Relaxed structures: In0.625Ga0.375P0.625Sb0.375/Cd0.8125Mg0.1875S on AlAs0.5625Sb0.4375(110)

Each layer is strained to the substrate's lattice, and an alloy is one quasirandom cell.

Bulk Cd0.8125Mg0.1875S, strained in its (110) plane (13 Cd, 3 Mg and 16 S atoms), relaxed in r2SCAN+rVV10:
32
Lattice="8.3212 0 0 0 11.768 0 0 0 8.1428" pbc="T T T"
Cd 4.169 0.012 0.994
Cd 8.317 -0.001 1.003
S 2.085 4.412 1.013
S 6.239 4.368 0.974
Cd 4.174 5.865 1.011
Cd 8.311 5.858 1.015
S 2.087 10.311 1.013
S 6.237 10.297 1.015
S 4.16 1.44 3.1
S 8.317 1.494 3.061
Cd 2.094 2.926 3.07
Cd 6.223 2.94 3.083
S 4.163 7.305 3.111
S 8.319 7.367 3.064
Cd 2.1 8.814 3.076
Cd 6.222 8.811 3.075
Mg 4.162 0.023 5.092
S 2.133 4.47 5.09
Cd 8.302 5.834 5.096
Mg 4.162 5.855 5.09
S 2.142 10.378 5.094
S 6.172 10.367 5.088
Cd 8.312 11.75 5.107
S 6.173 4.424 5.159
S 4.234 1.493 7.061
S 8.271 1.547 7.12
Cd 2.107 2.909 7.104
Mg 6.239 2.94 7.123
S 4.159 7.312 7.062
S 8.319 7.378 7.118
Cd 2.099 8.811 7.103
Cd 6.219 8.81 7.1

A superlattice of the two layers (26 Cd, 12 Ga, 20 In, 6 Mg, 20 P, 32 S and 12 Sb atoms), relaxed in r2SCAN:
128
Lattice="8.3212 0 0 0 11.768 0 0 0 33.2776" pbc="T T T"
P 6.193 4.252 1.049
Sb 6.162 10.436 0.961
P 2.225 10.592 0.952
In 0.115 0.198 1.114
P 2.108 4.365 1.084
In 8.283 5.686 1.053
In 4.183 5.786 1.115
Ga 4.104 0.209 1.189
Ga 6.198 2.975 3.04
In 2.251 9.089 2.965
P 8.257 1.776 3.081
P 4.081 7.366 3.092
P 4.235 1.587 3.214
Sb 0.064 7.433 3.175
In 6.064 8.878 3.204
In 2.13 3.113 3.298
In 8.254 0.298 5.119
Sb 6.19 4.368 5.308
In 4.075 6.128 5.314
Sb 2.202 10.562 5.292
Ga 4.197 0.437 5.395
P 2.171 4.477 5.495
In 0.122 5.954 5.511
Sb 6.1 10.424 5.465
Sb 0.03 1.801 7.423
P 4.124 1.685 7.49
Ga 2.259 3.168 7.471
P 4.23 7.494 7.477
P 8.269 7.521 7.517
Ga 6.228 8.784 7.507
Ga 6.057 3.048 7.581
In 2.112 8.968 7.573
In 8.288 5.801 9.418
Ga 4.088 0.308 9.499
P 6.172 4.367 9.535
P 2.134 4.459 9.451
In 4.179 5.951 9.519
Sb 6.134 10.438 9.528
P 2.257 10.586 9.544
In 0.132 0.159 9.625
Ga 6.198 2.973 11.476
In 2.278 9.064 11.545
P 4.228 1.604 11.588
P 8.254 1.778 11.568
P 4.087 7.334 11.64
In 2.123 3.139 11.682
Sb 0.073 7.418 11.655
In 6.06 8.852 11.772
In 8.25 0.365 13.64
Ga 4.204 0.481 13.765
Sb 6.21 4.357 13.751
In 4.079 6.088 13.845
Sb 2.192 10.614 13.817
P 2.136 4.463 13.939
In 0.105 5.97 14
Sb 6.106 10.472 13.993
P 4.139 1.681 15.842
Ga 2.222 3.088 15.867
Sb 0.024 1.679 16.045
Ga 6.099 2.989 15.984
P 4.231 7.491 15.963
P 8.227 7.511 16.012
Ga 6.214 8.796 16.02
In 2.078 8.864 15.989
Cd 4.155 0.009 17.774
S 2.124 4.344 17.868
S 6.183 4.302 17.941
Cd 8.296 5.816 17.891
Cd 4.171 5.902 17.916
S 6.175 10.112 17.965
Cd 8.303 11.579 18.041
S 2.131 10.195 18.125
Cd 2.101 2.785 19.938
S 4.157 1.278 20.025
Cd 6.204 2.791 20.034
S 8.31 1.367 20.084
S 8.314 7.194 20.061
Cd 2.101 8.624 20.144
Cd 6.212 8.634 20.063
S 4.161 7.136 20.152
S 2.136 4.298 22.006
S 6.172 10.234 22.04
S 6.169 4.258 22.133
Mg 4.163 5.679 22.104
Cd 8.303 5.665 22.093
S 2.136 10.248 22.109
Cd 8.311 11.63 22.127
Mg 4.159 11.65 22.053
S 4.223 1.334 24.044
Cd 6.212 8.665 24.049
S 8.259 1.42 24.135
Cd 2.104 2.77 24.051
Mg 6.216 2.785 24.101
S 4.153 7.158 24.057
S 8.317 7.227 24.106
Cd 2.098 8.67 24.113
S 6.228 4.21 26.102
S 2.084 4.252 26.128
Cd 8.306 5.7 26.148
S 6.231 10.166 26.101
Cd 4.167 5.716 26.158
S 2.086 10.178 26.162
Cd 8.313 11.635 26.156
Cd 4.165 11.66 26.163
Cd 6.219 8.669 28.143
S 8.313 1.36 28.214
Cd 2.102 2.775 28.198
Cd 6.215 2.804 28.229
S 8.314 7.217 28.197
Cd 2.098 8.667 28.213
S 4.165 1.283 28.312
S 4.164 7.161 28.258
S 6.17 10.224 30.149
S 2.152 4.332 30.208
Cd 0.005 5.696 30.24
Mg 4.159 5.721 30.237
S 2.139 10.226 30.229
S 6.171 4.304 30.305
Mg 4.155 11.626 30.322
Cd 8.316 11.597 30.25
S 8.294 1.502 32.197
S 4.124 7.164 32.233
Cd 6.219 8.651 32.163
S 4.198 1.357 32.343
Mg 6.203 2.811 32.256
Cd 2.134 2.898 32.322
S 0.048 7.241 32.283
Cd 2.127 8.824 32.372
